Relaxed structures: R-3m Ba3V2O8(0001) on P63/mmc WSe2(0001)

1 cell of Ba3V2O8(0001) on 3 of WSe2(0001), with [11-20] along [1-100]; the film is strained by −0.6% and −0.6% in the plane and +0.7% along its normal. The learned potential PET-MAD placed the film on the substrate, for up to three pairs of terminations. DFT then relaxed up to 6 Å on each side of the interface, with the rest of the substrate held and the rest of the film rigid, and the same atoms of each slab alone.

The interface (9 Ba, 24 O, 24 Se, 6 V and 12 W atoms), relaxed in r2SCAN+rVV10:
75
Lattice="0 5.7146 0 -4.949 -2.8573 0 0 0 60.48" pbc="T T F"
Se -4.942 0.946 7.473
Se -1.643 0.946 7.473
Se -3.293 3.803 7.473
W -4.945 -0.959 9.136
W -3.296 1.898 9.136
W -1.646 4.755 9.136
Se -4.945 0.945 10.797
Se -1.646 0.945 10.797
Se -3.295 3.802 10.797
Se -1.65 -0.952 14.113
Se -3.299 1.905 14.113
Se 0 1.905 14.113
W -3.299 -1.905 15.779
W -1.65 0.952 15.779
W 0 3.81 15.779
Se -1.65 -0.952 17.445
Se -3.299 1.905 17.445
Se 0 1.905 17.445
Se -3.299 -1.905 20.654
Se -1.65 0.952 20.654
Se 0 3.81 20.654
W -1.65 -0.952 22.321
W -3.299 1.905 22.321
W 0 1.905 22.321
Se -3.299 -1.905 23.987
Se -1.65 0.952 23.987
Se 0 3.81 23.987
Se -3.292 -0.023 27.247
Se -4.942 2.834 27.248
Se -1.643 2.834 27.248
W -4.941 -0.976 28.911
W -3.294 1.881 28.911
W -1.643 4.74 28.911
Se -3.301 -0.018 30.577
Se -4.934 2.839 30.577
Se -1.643 2.824 30.573
Ba -1.64 4.693 33.571
O -4.235 0.411 34
O -1.579 1.724 33.977
O -4.043 3.368 34.003
V -4.941 -1.023 34.594
O -1.655 4.693 36.047
Ba -3.275 1.832 36.121
O -0.018 1.835 36.305
V -1.641 4.691 37.754
O -2.513 0.331 38.328
O -2.377 3.259 38.328
O -0.032 4.767 38.325
Ba -4.941 -1.022 38.905
Ba -3.291 1.833 40.558
O -3.249 -1.102 41.133
O -0.904 0.409 41.136
O -0.767 3.337 41.134
V -1.641 4.69 41.725
O -3.294 1.835 43.176
Ba -4.94 -1.021 43.302
O -1.642 4.688 43.43
V -3.291 1.834 44.881
O -4.026 0.401 45.472
O -1.681 1.91 45.469
O -4.163 3.188 45.473
Ba -1.642 4.693 46.049
Ba -4.941 -1.024 47.703
O -2.417 0.48 48.278
O -4.899 1.755 48.278
O -2.554 3.266 48.28
V -3.29 1.833 48.853
O -0.004 1.816 50.269
Ba -1.636 4.699 50.484
O -3.295 1.824 50.564
V -4.94 -1.026 51.981
O -3.346 -0.945 52.572
O -0.713 0.414 52.589
O -0.857 3.17 52.577
Ba -3.289 1.835 53.045

The strained slab of R-3m Ba3V2O8(0001) alone (9 Ba, 24 O and 6 V atoms), relaxed in r2SCAN+rVV10:
39
Lattice="0 5.7146 0 -4.949 -2.8573 0 0 0 33.6" pbc="T T F"
Ba -1.641 4.68 7.063
O -4.239 0.399 7.511
O -1.584 1.718 7.506
O -4.053 3.357 7.502
V -4.941 -1.035 8.109
O -1.645 4.678 9.539
Ba -3.291 1.828 9.631
O -4.941 -1.044 9.819
V -1.642 4.682 11.251
O -2.514 0.322 11.828
O -2.377 3.25 11.827
O -0.032 4.758 11.824
Ba -4.942 -1.031 12.404
Ba -3.292 1.824 14.057
O -3.25 -1.111 14.633
O -0.905 0.4 14.635
O -0.768 3.328 14.633
V -1.641 4.681 15.224
O -3.295 1.826 16.675
Ba -4.94 -1.031 16.802
O -1.643 4.679 16.93
V -3.292 1.825 18.38
O -4.027 0.392 18.971
O -1.682 1.901 18.968
O -4.164 3.179 18.972
Ba -1.643 4.684 19.549
Ba -4.942 -1.033 21.202
O -2.418 0.471 21.778
O -4.899 1.746 21.777
O -2.555 3.257 21.779
V -3.291 1.824 22.352
O -0.005 1.807 23.768
Ba -1.637 4.69 23.983
O -3.295 1.815 24.063
V -4.941 -1.035 25.481
O -3.347 -0.954 26.072
O -0.714 0.405 26.089
O -0.858 3.161 26.076
Ba -3.29 1.826 26.544
